Relaxed crystal structures

LuTaO4 (C2/c), relaxed in r2SCAN+rVV10:
{"group": "C2/c", "cell": {"a": 6.9, "b": 10.779, "c": 5.014, "beta": 131.08}, "sites": [["Lu", "4e", 0, 0.1312, 0.25], ["Ta", "4e", 0, 0.6036, 0.25], ["O", "8f", 0.1621, 0.2878, 0.6618], ["O", "8f", 0.2462, 0.4687, 0.2179]]}

LuAsO4 (I41/amd), relaxed in r2SCAN+rVV10:
{"group": "I4_1/amd", "origin": 2, "cell": {"a": 6.93, "c": 6.225}, "sites": [["Lu", "4a", 0, 0.75, 0.125], ["As", "4b", 0, 0.25, 0.375], ["O", "16h", 0, 0.4335, 0.1975]]}

LuAlTeO6 (P312), relaxed in r2SCAN+rVV10:
{"group": "P312", "cell": {"a": 4.992, "c": 4.761}, "sites": [["Lu", "1a", 0, 0, 0], ["Al", "1d", "1/3", "2/3", 0.5], ["Te", "1f", "2/3", "1/3", 0.5], ["O", "6l", 0.3609, -0.0023, 0.2793]]}

Lu2O2(SO4) (I-42m), relaxed in r2SCAN+rVV10:
{"group": "I-42m", "cell": {"a": 3.917, "c": 13.988}, "sites": [["Lu", "4e", 0, 0, 0.3228], ["S", "2a", 0, 0, 0], ["O", "4d", 0, 0.5, 0.25], ["O", "8i", 0.2136, 0.2136, 0.0624]]}

LuScTeO6 (P312), relaxed in r2SCAN+rVV10:
{"group": "P312", "cell": {"a": 5.247, "c": 4.687}, "sites": [["Lu", "1a", 0, 0, 0], ["Sc", "1d", "1/3", "2/3", 0.5], ["Te", "1f", "2/3", "1/3", 0.5], ["O", "6l", 0.3646, 0.0241, 0.272]]}

LuAlWO6 (P312), relaxed in r2SCAN+rVV10:
{"group": "P312", "cell": {"a": 4.982, "c": 4.736}, "sites": [["Lu", "1a", 0, 0, 0], ["Al", "1d", "1/3", "2/3", 0.5], ["W", "1f", "2/3", "1/3", 0.5], ["O", "6l", 0.3607, -0.0025, 0.2793]]}

LuGeTaO6 (P312), relaxed in r2SCAN+rVV10:
{"group": "P312", "cell": {"a": 5.068, "c": 4.735}, "sites": [["Lu", "1a", 0, 0, 0], ["Ge", "1d", "1/3", "2/3", 0.5], ["Ta", "1f", "2/3", "1/3", 0.5], ["O", "6l", 0.3536, -0.0128, 0.2767]]}

LuNbO4 (C2/c), relaxed in r2SCAN+rVV10:
{"group": "C2/c", "cell": {"a": 6.986, "b": 10.783, "c": 5.039, "beta": 132.1}, "sites": [["Lu", "4e", 0, 0.1284, 0.25], ["Nb", "4e", 0, 0.6094, 0.25], ["O", "8f", 0.1655, 0.2874, 0.6636], ["O", "8f", 0.2498, 0.468, 0.2089]]}

LuAsO4 (I41/a), relaxed in r2SCAN+rVV10:
{"group": "I4_1/a", "origin": 2, "cell": {"a": 4.923, "c": 10.984}, "sites": [["As", "4a", 0, 0.25, 0.125], ["Lu", "4b", 0, 0.25, 0.625], ["O", "16f", 0.1518, -0.0036, 0.2048]]}

LuPO4 (I41/amd), relaxed in r2SCAN+rVV10:
{"group": "I4_1/amd", "origin": 2, "cell": {"a": 6.769, "c": 5.947}, "sites": [["Lu", "4a", 0, 0.75, 0.125], ["P", "4b", 0, 0.25, 0.375], ["O", "16h", 0, 0.4273, 0.2129]]}
